HfSc3Zn2Al6 (R3m)

HfSc3Zn2Al6 was modelled from Sc2ZnAl3 (R-3m; itself a constructed crystal) by replacing 25% of the Sc by Hf in an ordered pattern.

We optimised the atoms and lattice with plane-wave r2SCAN in VASP, keeping the symmetry. We then ran the hybrid HSE06 (VASP) on the result. For comparison we relaxed it with PBEsol (GPAW) and the machine-learned potential PET-OMAD-S.

Computing times, on virtual CPUs of a shared Intel Xeon server
Method | k-points | One run
r2SCAN (VASP) | 7×7×7 | not given
r2SCAN (GPAW) | 7×7×7 | 9.3 min on 8 CPUs
PBEsol (GPAW) | 7×7×7 | 2.6 min on 8 CPUs
MS0 (VASP) | 7×7×7 | not given
HSE06 (VASP) | 6×6×6 | not given
PET-OMAD-S | n/a | under 1 s on 1 CPU
One run is the wall time to compute the 12-atom cell from scratch, at fixed geometry with those k-points, plus any analysis of its bands, orbitals and charges, which differs between methods. HSE06 (VASP) takes its exact exchange from every second k-point along each axis.

HSE06 tends to make a metal's bands too wide and its moments too large, so a GGA is often nearer to measurement. The density of states is a broadened average over interpolated bands, and can be 20% or more from the value at the Fermi level itself.

Property | r2SCAN | HSE06 | PBEsol | PET-OMAD-S
Formation energy (eV/atom) | −0.501 | n/a | −0.461 | −0.462
Volume per atom (Å³) | 17.33 | n/a | 17.12 | 17.10
Bulk modulus (GPa) | n/a | n/a | n/a | 92
Density of states within 0.4 eV of E_F (states/eV per atom) | 0.59 | 0.48 | 0.64 | n/a

It has no band gap in r2SCAN. It has none in HSE06 either.

At 0 K, PET-OMAD-S finds no imaginary vibration in a supercell of 48 atoms. Its r2SCAN energy of mixing from Sc2ZnAl3 and Hf2ZnAl3 in the R-3m structure is +13 meV/atom.

The crystal is trigonal (R3m). Its primitive cell in POSCAR format:
HfSc3Zn2Al6
1.0
2.6581 -4.604 0
2.6581 4.604 0
0 3.0693 8.4955
Al Hf Sc Zn
6 1 3 2
Direct
0.2503 0.7497 0.2531
0.7492 0.2508 0.7467
0.2503 0.2474 0.2531
0.7492 0.7518 0.7467
0.7526 0.7497 0.2531
0.2482 0.2508 0.7467
0.1876 0.8124 0.5629
0.6877 0.3123 0.063
0.3122 0.6878 0.9367
0.8127 0.1873 0.438
0 0 0
0.5 0.5 0.5